Relaxed point defects in HfO4Ba2 (I4/mmm)

Each is one defect in a periodic cell, named by the atoms that it adds and removes. Nearby atoms may have rearranged, and its site needn't be the most stable one. Unless it was free, the lattice is the bulk crystal's, which may come from another functional.

Hf in place of one O atom (Ba18Hf10O35, charge -1, atomic moments summing to 0.6 μB), loosely relaxed in r2SCAN+rVV10:
63
Lattice="-6.2269 -6.2269 -6.7157 -6.2269 6.2269 -6.7157 6.2269 -6.2269 -6.7157" pbc="T T T"
O -6.083 -6.208 -18.172
Ba -6.274 -6.081 -15.55
O -4.031 -8.316 -15.527
Ba -2.076 -6.208 -15.455
O -4.118 -4.15 -15.534
Ba -6.273 -2.22 -15.55
Ba -2.079 -2.092 -15.454
O -8.286 -4.153 -15.366
Ba -10.422 -1.972 -15.357
Hf -4.145 -8.296 -13.463
O -4.055 -6.23 -13.515
O -2.045 -4.15 -13.509
Hf -4.114 -4.149 -13.461
O -4.057 -2.069 -13.514
O -6.194 -4.149 -13.39
O -8.315 -2.076 -13.427
O -2.034 -8.538 -13.279
Hf -0.908 -10.382 -12.068
O 0.143 -8.325 -11.457
Ba -2.04 -6.303 -11.498
Ba -6.206 -6.215 -11.497
Ba -6.204 -2.082 -11.497
Ba -10.378 -2.027 -11.46
Ba -2.038 -1.991 -11.497
O -4.285 -8.077 -11.372
O -4.075 -4.151 -11.388
O 0.002 -4.151 -11.376
O -4.286 -0.215 -11.372
O -8.25 -0.009 -11.403
Ba -3.266 2.083 -10.8
O -2.057 -6.254 -8.869
O -6.207 -6.144 -8.868
O -6.206 -2.157 -8.867
O -2.054 -2.049 -8.868
O -6.132 2.076 -8.864
O 2.197 -6.209 -8.811
Ba -4.038 -4.149 -8.786
Ba 0.031 -4.151 -8.748
Ba 4.129 -4.15 -8.717
Ba -4.179 -0.101 -8.645
Hf -2.024 -6.255 -6.792
O 0.025 -6.275 -6.814
Hf -6.139 -6.21 -6.828
O -4.087 -6.219 -6.82
O -2.002 -4.15 -6.811
Hf -6.14 -2.089 -6.827
O -4.09 -2.078 -6.826
Hf -2.024 -2.045 -6.79
O 0.024 -2.026 -6.814
O -6.262 -0.003 -6.758
O -6.262 4.156 -6.758
Hf 2.083 -6.228 -6.746
O 1.88 -4.149 -6.659
O -2.087 0.003 -6.71
Hf -6.219 2.077 -6.734
O -4.157 2.077 -6.68
Hf -2.085 2.078 -6.652
O 4.194 -5.994 -6.566
Ba -0.222 -4.152 -4.79
Ba -4.006 -4.152 -4.738
O -2.025 -2.063 -4.687
Ba -4.151 -0.045 -4.745
O -2.095 2.077 -4.588

Hf in place of one O atom (Ba18Hf10O35, charge -3, atomic moments summing to 0.8 μB), loosely relaxed in r2SCAN+rVV10:
63
Lattice="-6.2269 -6.2269 -6.7157 -6.2269 6.2269 -6.7157 6.2269 -6.2269 -6.7157" pbc="T T T"
Ba -2.06 -6.235 -15.452
O -4.072 -4.046 -15.496
O -8.413 -3.976 -15.377
Ba -10.303 -2.085 -15.431
Ba -6.22 -2.113 -15.439
Ba -2.08 -2.066 -15.387
Hf -4.156 -8.293 -13.458
O -4.11 -6.225 -13.51
Hf -4.145 -4.155 -13.454
O -2.071 -8.298 -13.417
O -6.22 -4.112 -13.428
O -2.065 -4.149 -13.424
O -8.275 -2.062 -13.362
O -4.141 -2.073 -13.376
Hf -8.251 -0.003 -13.432
Hf -4.112 0.005 -13.367
O -2.01 0.005 -13.345
Ba -6.208 -6.224 -11.494
Ba -2.043 -6.206 -11.471
O -4.225 -8.153 -11.361
O 0.003 -8.196 -11.367
O -4.21 -4.3 -11.364
O 0.016 -4.251 -11.383
Ba -6.226 -2.065 -11.427
O -8.261 0.006 -11.357
O -4.436 0.013 -11.342
Hf -0.894 0.03 -11.257
Ba -2.303 -10.064 -11.224
Ba -2.317 -2.303 -11.209
O -2.016 -6.231 -8.832
O 2.166 -6.227 -8.767
O 2.145 -2.176 -8.782
O -6.228 -2.023 -8.825
O -6.219 1.954 -8.846
Ba 4.153 -4.166 -8.664
Ba -4.11 -4.144 -8.707
Ba -0.003 -4.111 -8.737
O -2.16 -2.255 -8.662
Ba -4.068 -0.009 -8.744
Ba -0.038 0.009 -8.619
O -6.089 4.092 -7.017
Hf -6.108 -6.267 -6.926
O -4.077 -6.245 -6.868
O -6.121 -4.135 -6.898
O 0.031 -6.223 -6.813
O -6.242 -0.011 -6.764
Hf -6.212 2.065 -6.759
O -2.06 -4.172 -6.652
O 2.093 -4.148 -6.66
Hf -6.218 -2.082 -6.739
O 0.005 -2.124 -6.706
O -4.152 -2.041 -6.668
O -2.083 -0.005 -6.682
O -4.148 2.023 -6.671
Hf -2.084 -2.092 -6.648
Hf -2.086 2.087 -6.646
Ba -0.012 -4.171 -4.723
Ba -4.192 -4.134 -4.706
Ba -4.167 0.002 -4.721
Ba -4.216 4.147 -4.703
O -2.046 -2.049 -4.573
O -2.055 2.033 -4.573
O -0.113 0.021 -2.246

Hf in place of one Ba atom (Ba17Hf10O36, charge +2), loosely relaxed in r2SCAN+rVV10:
63
Lattice="-6.2269 -6.2269 -6.7157 -6.2269 6.2269 -6.7157 6.2269 -6.2269 -6.7157" pbc="T T T"
Hf -6.224 -6.224 -15.736
O -4.717 -4.716 -15.467
Ba -2.039 -10.41 -15.42
Ba -2.164 -6.231 -15.434
Ba -6.233 -2.178 -15.431
Ba -2.038 -2.04 -15.415
O -2.113 -8.309 -13.612
O -2.114 -4.147 -13.613
O -8.3 -2.112 -13.601
O -4.155 -2.112 -13.604
Hf -4.2 -4.202 -13.362
Hf -0.001 -0.001 -13.422
O -0.001 -10.402 -13.348
O 0.001 -2.053 -13.349
O -10.402 -0.002 -13.329
O -2.052 0.002 -13.328
O -4.113 -6.228 -13.133
O -6.228 -4.098 -13.133
Ba -10.363 -2.085 -11.452
Ba -2.091 -2.084 -11.462
Ba -6.226 -2.009 -11.45
O 0.003 -8.285 -11.409
Ba -2.016 -6.231 -11.444
O -0.003 -4.167 -11.408
O -8.286 0.001 -11.406
O -4.166 -0.002 -11.407
O -4.017 -8.427 -11.333
O -4.016 -4.027 -11.331
O -0.003 -0.002 -10.989
O -2.202 -6.226 -8.84
O 2.198 -6.229 -8.841
O -6.227 -2.185 -8.842
O -1.506 -1.503 -8.758
O 1.507 -1.51 -8.754
O -1.508 1.505 -8.755
O -6.231 2.184 -8.843
O -6.224 -6.228 -8.711
Ba -4.192 -4.184 -8.701
Ba 0.003 -4.05 -8.712
Ba -4.065 0.008 -8.719
Ba -4.184 4.174 -8.703
O -2.075 -4.115 -6.886
O 2.075 -4.116 -6.887
O -4.114 -2.08 -6.897
O -4.115 2.08 -6.896
Hf -2.065 -6.228 -6.788
O 0 -6.228 -6.816
Hf 2.065 -6.227 -6.79
Hf -6.228 -2.064 -6.782
O -6.228 -0.001 -6.815
Hf -6.227 2.063 -6.783
Hf -2.027 -2.026 -6.645
Hf 2.027 -2.026 -6.648
Hf -2.029 2.026 -6.644
O -0.001 -2.129 -6.418
O -2.113 -0.001 -6.42
Ba -4.143 -4.151 -4.736
Ba 0.006 -4.22 -4.736
Ba 4.136 -4.141 -4.735
Ba -4.209 0.005 -4.727
Ba -0.001 0 -4.682
O -2.216 -2.204 -4.619
O -2.212 2.202 -4.617

One Ba vacancy (Ba47Hf24O96, charge -2), relaxed in r2SCAN+rVV10:
167
Lattice="-12.4538 8.3025 0 -12.4538 -8.3025 0 0 8.3025 13.4314" pbc="T T T"
Hf -16.599 -4.156 0.004
O -14.528 -4.152 0.003
O -10.38 -4.152 0.003
Hf -8.309 -4.156 0.004
O -20.758 -2.075 0
O -12.454 -2.075 0.001
O -4.149 -2.075 0
O -18.68 0 0.005
O -6.227 0 0.005
O -20.758 2.075 0.001
O -12.454 2.075 0.001
O -4.149 2.075 0.001
Hf -16.599 4.156 0.004
O -14.528 4.153 0.003
O -10.38 4.153 0.003
Hf -8.309 4.156 0.004
Ba -18.69 -2.078 1.981
Ba -14.53 -2.082 1.979
Ba -10.377 -2.082 1.979
Ba -6.218 -2.078 1.981
Ba -22.898 2.01 2.034
Ba -2.009 2.01 2.034
Ba -18.69 2.079 1.981
Ba -14.53 2.083 1.978
Ba -10.377 2.083 1.978
Ba -6.218 2.079 1.981
Ba -14.463 6.294 2.034
Ba -10.444 6.293 2.034
O -12.454 8.303 1.969
O -12.454 -4.17 2.08
O -16.63 -4.129 2.08
O -8.278 -4.129 2.08
O -20.784 0 2.079
O -16.6 0 2.086
O -12.454 0 2.081
O -8.308 0 2.086
O -4.124 0 2.08
O -16.63 4.129 2.08
O -8.278 4.129 2.08
O -12.454 4.171 2.079
O -14.527 -2.069 4.617
O -10.381 -2.069 4.617
O -18.693 2.05 4.626
O -6.214 2.05 4.626
O -14.527 2.07 4.617
O -10.381 2.07 4.617
O -22.668 2.243 4.621
O -2.241 2.244 4.622
O -14.693 6.059 4.621
O -10.213 6.059 4.621
O -18.668 6.253 4.626
O -6.239 6.253 4.626
Ba -12.454 -4.177 4.73
Ba -16.61 0 4.74
Ba -12.454 0 4.734
Ba -8.298 0 4.74
Ba -16.607 4.149 4.736
Ba -8.3 4.149 4.737
Ba -20.754 4.154 4.737
Ba -12.454 4.177 4.73
Ba -4.154 4.154 4.737
Ba -16.58 8.303 4.732
Ba -8.328 8.303 4.732
Hf -14.5 6.256 6.644
Hf -10.407 6.256 6.645
Hf -14.5 10.35 6.645
Hf -10.408 10.349 6.645
Hf -14.531 -2.083 6.71
O -12.454 -2.076 6.704
Hf -10.377 -2.084 6.71
O -14.528 0 6.702
O -10.38 0 6.702
O -20.75 2.081 6.746
Hf -18.693 2.075 6.718
O -16.607 2.068 6.708
Hf -14.531 2.085 6.71
O -12.454 2.076 6.704
Hf -10.377 2.084 6.71
O -8.301 2.068 6.708
Hf -6.215 2.075 6.718
O -4.158 2.081 6.747
O -14.534 4.142 6.737
O -10.374 4.142 6.737
O -22.827 4.161 6.737
O -18.681 4.152 6.711
O -6.227 4.152 6.711
O -2.081 4.161 6.737
O -20.755 6.235 6.708
Hf -18.669 6.229 6.718
O -16.611 6.223 6.746
O -12.454 6.153 6.715
O -8.296 6.223 6.747
Hf -6.239 6.229 6.718
O -4.153 6.235 6.708
O -18.679 8.303 6.725
O -14.598 8.303 6.714
O -10.31 8.303 6.714
O -6.229 8.303 6.725
O -12.454 10.453 6.718
Ba -12.454 8.303 8.613
Ba -16.605 0.001 8.686
Ba -12.454 0.001 8.672
Ba -8.302 0.001 8.686
Ba -20.777 4.134 8.675
Ba -4.131 4.134 8.675
Ba -16.585 4.17 8.675
Ba -12.454 4.174 8.672
Ba -8.323 4.17 8.675
Ba -16.579 8.303 8.677
Ba -8.329 8.303 8.677
Ba -12.454 12.432 8.672
O -18.662 2.081 8.809
O -14.534 2.057 8.8
O -10.374 2.057 8.8
O -6.246 2.081 8.809
O -22.828 6.246 8.8
O -18.699 6.222 8.808
O -14.526 6.23 8.785
O -10.382 6.229 8.785
O -6.208 6.222 8.809
O -2.08 6.246 8.8
O -14.526 10.376 8.785
O -10.382 10.377 8.785
O -12.454 0.002 11.281
O -16.595 4.154 11.339
O -12.454 4.179 11.336
O -8.313 4.154 11.339
O -20.732 8.303 11.335
O -16.604 8.303 11.342
O -12.454 8.303 11.33
O -8.304 8.303 11.342
O -4.176 8.303 11.335
O -12.454 12.425 11.335
O -16.595 12.452 11.339
O -8.312 12.452 11.339
Ba -14.532 2.08 11.436
Ba -10.376 2.08 11.436
Ba -22.829 6.223 11.436
Ba -18.68 6.221 11.443
Ba -14.524 6.23 11.427
Ba -10.384 6.23 11.428
Ba -6.228 6.221 11.443
Ba -2.079 6.223 11.435
Ba -18.68 10.384 11.443
Ba -14.524 10.375 11.427
Ba -10.384 10.375 11.427
Ba -6.228 10.384 11.443
Hf -12.454 0 13.386
O -12.454 2.082 13.375
Hf -12.454 4.147 13.423
O -18.681 4.152 13.417
O -6.227 4.152 13.417
O -16.602 6.228 13.426
O -8.306 6.228 13.426
O -22.826 8.303 13.373
Hf -20.762 8.303 13.424
Hf -16.605 8.303 13.427
O -14.529 8.303 13.426
Hf -12.454 8.303 13.423
O -10.379 8.303 13.426
Hf -8.302 8.303 13.427
Hf -4.146 8.303 13.424
O -2.082 8.303 13.373
O -16.602 10.378 13.425
O -8.305 10.378 13.425
Hf -12.454 12.458 13.422
O -12.454 14.523 13.372
